Relaxed structures: CoAl(110) on HfO2(001) (baddeleyite structure)

The metal film is strained to fit the substrate, and the learned potential PET-MAD placed it. DFT then relaxed the substrate's upper half and the film's two nearest planes, with the rest of the film rigid.

The substrate's slab alone (32 Hf and 64 O atoms), relaxed in r2SCAN+rVV10:
96
Lattice="5.0923 0 0 0 20.7355 0 0 0 28.537" pbc="T T F"
O 1.488 1.514 5.5
O 1.488 6.698 5.5
O 1.488 11.882 5.5
O 1.488 17.066 5.5
O 3.795 4.166 5.854
O 3.795 9.35 5.854
O 3.795 14.534 5.854
O 3.795 19.718 5.854
Hf 0.268 0.239 6.414
Hf 0.268 5.423 6.414
Hf 0.268 10.606 6.414
Hf 0.268 15.79 6.414
Hf 2.623 2.763 6.657
Hf 2.623 7.946 6.657
Hf 2.623 13.13 6.657
Hf 2.623 18.314 6.657
O 4.128 1.546 7.155
O 4.128 6.729 7.155
O 4.128 11.913 7.155
O 4.128 17.097 7.155
O 1.038 3.871 7.583
O 1.038 9.055 7.583
O 1.038 14.238 7.583
O 1.038 19.422 7.583
O 1.408 1.202 8.057
O 1.408 6.386 8.057
O 1.408 11.57 8.057
O 1.408 16.754 8.057
O 3.356 3.508 8.587
O 3.356 8.692 8.587
O 3.356 13.876 8.587
O 3.356 19.06 8.587
Hf 5.029 2.372 8.974
Hf 5.029 7.555 8.974
Hf 5.029 12.739 8.974
Hf 5.029 17.923 8.974
Hf 2.172 4.947 9.362
Hf 2.172 10.131 9.362
Hf 2.172 15.315 9.362
Hf 2.172 20.499 9.362
O 3.828 0.927 9.732
O 3.828 6.111 9.732
O 3.828 11.295 9.732
O 3.828 16.479 9.732
O 0.587 3.844 10.377
O 0.587 9.028 10.377
O 0.587 14.211 10.377
O 0.587 19.395 10.377
O 1.056 1.32 10.68
O 1.056 6.504 10.68
O 1.056 11.688 10.68
O 1.056 16.872 10.68
O 2.944 4.243 11.218
O 2.944 9.427 11.218
O 2.944 14.61 11.218
O 2.944 19.794 11.218
Hf 4.582 0.235 11.625
Hf 4.582 5.419 11.625
Hf 4.582 10.603 11.625
Hf 4.582 15.787 11.625
Hf 1.735 2.82 12.008
Hf 1.735 8.004 12.008
Hf 1.735 13.188 12.008
Hf 1.735 18.371 12.008
O 3.397 1.668 12.402
O 3.397 6.852 12.402
O 3.397 12.036 12.402
O 3.397 17.22 12.402
O 0.267 3.987 12.916
O 0.267 9.171 12.916
O 0.267 14.355 12.916
O 0.267 19.539 12.916
O 0.622 1.32 13.426
O 0.622 6.504 13.426
O 0.622 11.688 13.426
O 0.622 16.872 13.426
O 2.643 3.656 13.817
O 2.643 8.84 13.817
O 2.643 14.024 13.817
O 2.643 19.207 13.817
Hf 4.135 2.424 14.332
Hf 4.135 7.608 14.332
Hf 4.135 12.792 14.332
Hf 4.135 17.976 14.332
Hf 1.404 4.953 14.572
Hf 1.404 10.137 14.572
Hf 1.404 15.321 14.572
Hf 1.404 20.505 14.572
O 2.962 1.029 15.142
O 2.962 6.213 15.142
O 2.962 11.396 15.142
O 2.962 16.58 15.142
O 0.181 3.678 15.48
O 0.181 8.862 15.48
O 0.181 14.046 15.48
O 0.181 19.23 15.48

The strained film alone (36 Al and 36 Co atoms), relaxed in r2SCAN+rVV10:
72
Lattice="5.0923 0 0 0 20.7355 0 0 0 28.537" pbc="T T F"
Al 2.77 2.112 17.723
Al 1.072 4.416 17.723
Al 4.467 6.72 17.723
Al 2.77 9.024 17.723
Al 1.072 11.328 17.723
Al 4.467 13.632 17.723
Al 2.77 15.936 17.723
Al 1.072 18.24 17.723
Al 4.467 20.544 17.723
Co 0.225 2.112 17.865
Co 3.62 4.415 17.865
Co 1.923 6.719 17.865
Co 0.225 9.023 17.865
Co 3.62 11.327 17.865
Co 1.923 13.631 17.865
Co 0.225 15.935 17.865
Co 3.62 18.239 17.865
Co 1.923 20.543 17.865
Al 1.069 0.958 19.751
Co 3.617 0.957 19.785
Co 1.92 3.261 19.785
Al 4.464 3.262 19.751
Co 0.222 5.565 19.785
Al 2.767 5.566 19.751
Al 1.069 7.87 19.751
Co 3.617 7.869 19.785
Co 1.92 10.173 19.785
Al 4.464 10.174 19.751
Co 0.222 12.477 19.785
Al 2.767 12.478 19.751
Al 1.069 14.782 19.751
Co 3.617 14.781 19.785
Co 1.92 17.085 19.785
Al 4.464 17.086 19.751
Co 0.222 19.389 19.785
Al 2.767 19.39 19.751
Co 0.222 2.11 21.731
Al 2.768 2.11 21.731
Al 1.071 4.414 21.731
Co 3.617 4.414 21.731
Co 1.92 6.718 21.731
Al 4.466 6.718 21.731
Co 0.222 9.021 21.731
Al 2.768 9.021 21.731
Al 1.071 11.325 21.731
Co 3.617 11.325 21.731
Co 1.92 13.629 21.731
Al 4.466 13.629 21.731
Co 0.222 15.933 21.731
Al 2.768 15.933 21.731
Al 1.071 18.237 21.731
Co 3.617 18.237 21.731
Co 1.92 20.541 21.731
Al 4.466 20.541 21.731
Al 1.071 0.958 23.723
Co 3.617 0.958 23.723
Co 1.92 3.262 23.723
Al 4.466 3.262 23.723
Co 0.222 5.566 23.723
Al 2.768 5.566 23.723
Al 1.071 7.869 23.723
Co 3.617 7.869 23.723
Co 1.92 10.173 23.723
Al 4.466 10.173 23.723
Co 0.222 12.477 23.723
Al 2.768 12.477 23.723
Al 1.071 14.781 23.723
Co 3.617 14.781 23.723
Co 1.92 17.085 23.723
Al 4.466 17.085 23.723
Co 0.222 19.389 23.723
Al 2.768 19.389 23.723
